Relaxed structures: I4/mmm Ba4Sb2O(001) on Fm-3m BaO(100)

5 cells of Ba4Sb2O(001) on 9 of BaO(100), with [120] along [011]; the film is strained by −0.3% and −0.3% in the plane and +0.4% along its normal. The learned potential PET-MAD placed the film on the substrate, for up to three pairs of terminations. DFT then relaxed up to 6 Å on each side of the interface, with the rest of the substrate held and the rest of the film rigid, and the same atoms of each slab alone.

The interface (123 Ba, 78 O and 30 Sb atoms), relaxed in r2SCAN+rVV10:
231
Lattice="11.702 0 0 0 11.702 0 0 0 57.6" pbc="T T F"
Ba -0.001 3.9 6.721
Ba 3.9 3.9 6.721
Ba 7.801 3.9 6.721
Ba -0.001 7.8 6.721
Ba 3.9 7.8 6.721
Ba 7.801 7.8 6.721
Ba -0.001 11.701 6.721
Ba 3.9 11.701 6.721
Ba 7.801 11.701 6.721
O 1.946 1.942 6.859
O 5.846 1.942 6.859
O 9.747 1.942 6.859
O 1.946 5.843 6.859
O 5.846 5.843 6.859
O 9.747 5.843 6.859
O 1.946 9.743 6.859
O 5.846 9.743 6.859
O 9.747 9.743 6.859
O 3.893 0.004 9.393
O 7.794 0.004 9.393
O 11.695 0.004 9.393
O 3.893 3.905 9.393
O 7.794 3.905 9.393
O 11.695 3.905 9.393
O 3.893 7.806 9.393
O 7.794 7.806 9.393
O 11.695 7.806 9.393
Ba 1.953 1.954 9.451
Ba 5.854 1.954 9.451
Ba 9.755 1.954 9.451
Ba 1.953 5.855 9.451
Ba 5.854 5.855 9.451
Ba 9.755 5.855 9.451
Ba 1.953 9.755 9.451
Ba 5.854 9.755 9.451
Ba 9.755 9.755 9.451
Ba 0 0 12.231
Ba 3.901 0 12.231
Ba 7.801 0 12.231
O 1.95 1.95 12.231
O 5.851 1.95 12.231
O 9.752 1.95 12.231
Ba 0 3.901 12.231
Ba 3.901 3.901 12.231
Ba 7.801 3.901 12.231
O 1.95 5.851 12.231
O 5.851 5.851 12.231
O 9.752 5.851 12.231
Ba 0 7.801 12.231
Ba 3.901 7.801 12.231
Ba 7.801 7.801 12.231
O 1.95 9.752 12.231
O 5.851 9.752 12.231
O 9.752 9.752 12.231
O 0 0 14.989
O 3.901 0 14.989
O 7.801 0 14.989
Ba 1.95 1.95 14.989
Ba 5.851 1.95 14.989
Ba 9.752 1.95 14.989
O 0 3.901 14.989
O 3.901 3.901 14.989
O 7.801 3.901 14.989
Ba 1.95 5.851 14.989
Ba 5.851 5.851 14.989
Ba 9.752 5.851 14.989
O 0 7.801 14.989
O 3.901 7.801 14.989
O 7.801 7.801 14.989
Ba 1.95 9.752 14.989
Ba 5.851 9.752 14.989
Ba 9.752 9.752 14.989
Ba 0 0 17.747
Ba 3.901 0 17.747
Ba 7.801 0 17.747
O 1.95 1.95 17.747
O 5.851 1.95 17.747
O 9.752 1.95 17.747
Ba 0 3.901 17.747
Ba 3.901 3.901 17.747
Ba 7.801 3.901 17.747
O 1.95 5.851 17.747
O 5.851 5.851 17.747
O 9.752 5.851 17.747
Ba 0 7.801 17.747
Ba 3.901 7.801 17.747
Ba 7.801 7.801 17.747
O 1.95 9.752 17.747
O 5.851 9.752 17.747
O 9.752 9.752 17.747
Ba 9.753 9.749 20.435
Ba 1.959 1.907 20.472
Ba 5.893 1.96 20.474
O 3.9 3.901 20.504
Ba 1.909 5.843 20.471
Ba 5.845 5.893 20.474
O 7.842 0.067 20.576
Ba 9.826 1.964 20.579
O 7.901 3.837 20.579
O 11.604 3.964 20.58
Ba 9.678 5.835 20.584
O 11.664 7.737 20.576
O 7.737 7.841 20.578
O 3.966 7.901 20.58
Ba 1.968 9.678 20.577
Ba 5.838 9.826 20.582
O 3.838 11.603 20.578
O 0.066 11.661 20.575
O 9.748 9.753 22.877
O 1.948 2.037 22.978
O 5.76 1.952 22.98
O 5.85 5.756 22.979
O 2.038 5.858 22.976
Ba 3.895 3.902 23.089
Ba 7.993 0.112 23.276
Ba 11.522 7.688 23.276
Ba 7.697 7.992 23.279
Ba 0.112 11.51 23.274
Ba 3.904 0.194 23.393
Ba 0.191 3.897 23.389
Ba 7.604 3.903 23.394
Ba 3.902 7.61 23.389
O 10.112 1.812 23.637
O 9.402 5.985 23.636
O 1.819 9.397 23.639
O 5.991 10.107 23.637
Ba 10.577 1.677 26.149
Ba 8.948 6.12 26.149
Ba 6.129 10.566 26.149
Ba 1.687 8.937 26.151
Sb 9.762 9.75 26.736
Ba 3.916 3.898 26.763
Sb 2.759 0.42 26.911
Sb 7.392 2.747 26.911
Sb 0.433 5.052 26.907
Sb 5.066 7.378 26.908
O 3.912 3.9 29.253
Ba 8.587 0.365 29.456
Ba 5.123 1.499 29.483
Ba 1.512 2.69 29.481
Ba 9.763 3.9 29.544
Ba 6.313 5.111 29.483
Ba 2.701 6.3 29.48
Ba 10.94 7.434 29.456
Ba 7.447 8.575 29.455
Ba 3.912 9.75 29.544
Ba 0.378 10.928 29.457
O 10.903 1.55 29.774
O 8.624 6.25 29.774
O 1.562 8.611 29.773
O 6.263 10.89 29.775
Sb 2.742 0.389 31.963
Sb 7.423 2.73 31.963
Sb 0.402 5.07 31.963
Sb 5.083 7.41 31.963
Sb 9.764 9.751 31.963
Ba 10.934 1.559 32.565
Ba 3.913 3.9 32.565
Ba 8.593 6.24 32.565
Ba 1.572 8.581 32.565
Ba 6.253 10.921 32.565
Ba 2.742 0.389 35.475
Ba 7.423 2.73 35.475
Ba 0.402 5.07 35.475
Ba 5.083 7.41 35.475
Ba 9.764 9.751 35.475
Sb 10.934 1.559 36.077
Sb 3.913 3.9 36.077
Sb 8.593 6.24 36.077
Sb 1.572 8.581 36.077
Sb 6.253 10.921 36.077
O 2.742 0.389 38.595
Ba 8.593 0.389 38.595
Ba 5.083 1.559 38.595
Ba 1.572 2.73 38.595
O 7.423 2.73 38.595
Ba 9.764 3.9 38.595
O 0.402 5.07 38.595
Ba 6.253 5.07 38.595
Ba 2.742 6.24 38.595
O 5.083 7.41 38.595
Ba 10.934 7.41 38.595
Ba 7.423 8.581 38.595
Ba 3.913 9.751 38.595
O 9.764 9.751 38.595
Ba 0.402 10.921 38.595
Sb 10.934 1.559 41.113
Sb 3.913 3.9 41.113
Sb 8.593 6.24 41.113
Sb 1.572 8.581 41.113
Sb 6.253 10.921 41.113
Ba 2.742 0.389 41.715
Ba 7.423 2.73 41.715
Ba 0.402 5.07 41.715
Ba 5.083 7.41 41.715
Ba 9.764 9.751 41.715
Ba 10.934 1.559 44.625
Ba 3.913 3.9 44.625
Ba 8.593 6.24 44.625
Ba 1.572 8.581 44.625
Ba 6.253 10.921 44.625
Sb 2.742 0.389 45.227
Sb 7.423 2.73 45.227
Sb 0.402 5.07 45.227
Sb 5.083 7.41 45.227
Sb 9.764 9.751 45.227
Ba 8.594 0.386 47.873
Ba 5.084 1.56 47.87
Ba 1.573 2.726 47.873
Ba 9.765 3.9 47.87
Ba 6.254 5.067 47.873
Ba 2.744 6.24 47.87
Ba 10.935 7.407 47.873
Ba 7.425 8.581 47.87
Ba 3.913 9.747 47.873
Ba 0.404 10.921 47.87
O 10.938 1.561 48.229
O 3.917 3.901 48.229
O 8.597 6.242 48.229
O 1.576 8.582 48.229
O 6.257 10.922 48.229
Sb 2.745 0.387 50.299
Sb 7.426 2.727 50.299
Sb 0.405 5.067 50.299
Sb 5.085 7.408 50.299
Sb 9.766 9.748 50.299
Ba 10.932 1.558 50.867
Ba 3.911 3.898 50.867
Ba 8.592 6.238 50.867
Ba 1.57 8.579 50.867
Ba 6.251 10.919 50.867

The strained slab of I4/mmm Ba4Sb2O(001) alone (60 Ba, 15 O and 30 Sb atoms), relaxed in r2SCAN+rVV10:
105
Lattice="11.702 0 0 0 11.702 0 0 0 38.4" pbc="T T F"
Ba 10.936 1.559 6.948
Ba 3.914 3.9 6.947
Ba 8.596 6.241 6.947
Ba 1.574 8.581 6.947
Ba 6.256 10.922 6.947
Sb 2.745 0.39 7.48
Sb 7.426 2.73 7.481
Sb 0.405 5.07 7.48
Sb 5.086 7.41 7.48
Sb 9.766 9.751 7.481
O 10.936 1.56 9.572
O 3.915 3.901 9.572
O 8.596 6.241 9.572
O 1.575 8.582 9.572
O 6.256 10.922 9.572
Ba 8.596 0.389 9.915
Ba 5.085 1.56 9.916
Ba 1.575 2.73 9.915
Ba 9.766 3.9 9.916
Ba 6.256 5.07 9.915
Ba 2.745 6.241 9.916
Ba 10.936 7.41 9.915
Ba 7.425 8.581 9.916
Ba 3.915 9.751 9.914
Ba 0.405 10.922 9.916
Sb 2.744 0.39 12.569
Sb 7.425 2.731 12.569
Sb 0.404 5.071 12.569
Sb 5.085 7.412 12.569
Sb 9.765 9.752 12.569
Ba 10.936 1.56 13.171
Ba 3.914 3.901 13.171
Ba 8.595 6.241 13.171
Ba 1.574 8.582 13.171
Ba 6.255 10.922 13.171
Ba 2.744 0.39 16.081
Ba 7.425 2.731 16.081
Ba 0.404 5.071 16.081
Ba 5.085 7.412 16.081
Ba 9.765 9.752 16.081
Sb 10.936 1.56 16.683
Sb 3.914 3.901 16.683
Sb 8.595 6.241 16.683
Sb 1.574 8.582 16.683
Sb 6.255 10.922 16.683
O 2.744 0.39 19.201
Ba 8.595 0.39 19.201
Ba 5.085 1.56 19.201
Ba 1.574 2.731 19.201
O 7.425 2.731 19.201
Ba 9.765 3.901 19.201
O 0.404 5.071 19.201
Ba 6.255 5.071 19.201
Ba 2.744 6.241 19.201
O 5.085 7.412 19.201
Ba 10.936 7.412 19.201
Ba 7.425 8.582 19.201
Ba 3.914 9.752 19.201
O 9.765 9.752 19.201
Ba 0.404 10.922 19.201
Sb 10.936 1.56 21.719
Sb 3.914 3.901 21.719
Sb 8.595 6.241 21.719
Sb 1.574 8.582 21.719
Sb 6.255 10.922 21.719
Ba 2.744 0.39 22.321
Ba 7.425 2.731 22.321
Ba 0.404 5.071 22.321
Ba 5.085 7.412 22.321
Ba 9.765 9.752 22.321
Ba 10.936 1.56 25.231
Ba 3.914 3.901 25.231
Ba 8.595 6.241 25.231
Ba 1.574 8.582 25.231
Ba 6.255 10.922 25.231
Sb 2.744 0.39 25.833
Sb 7.425 2.731 25.833
Sb 0.404 5.071 25.833
Sb 5.085 7.412 25.833
Sb 9.765 9.752 25.833
Ba 8.596 0.387 28.479
Ba 5.086 1.561 28.476
Ba 1.575 2.727 28.479
Ba 9.767 3.901 28.476
Ba 6.256 5.068 28.479
Ba 2.746 6.242 28.476
Ba 10.936 7.408 28.479
Ba 7.426 8.582 28.476
Ba 3.915 9.748 28.479
Ba 0.405 10.922 28.476
O 10.94 1.562 28.835
O 3.918 3.902 28.835
O 8.599 6.243 28.835
O 1.578 8.583 28.835
O 6.259 10.923 28.835
Sb 2.747 0.388 30.905
Sb 7.428 2.728 30.905
Sb 0.406 5.069 30.905
Sb 5.087 7.409 30.905
Sb 9.768 9.749 30.905
Ba 10.934 1.559 31.472
Ba 3.913 3.899 31.472
Ba 8.593 6.24 31.472
Ba 1.572 8.58 31.472
Ba 6.253 10.92 31.472
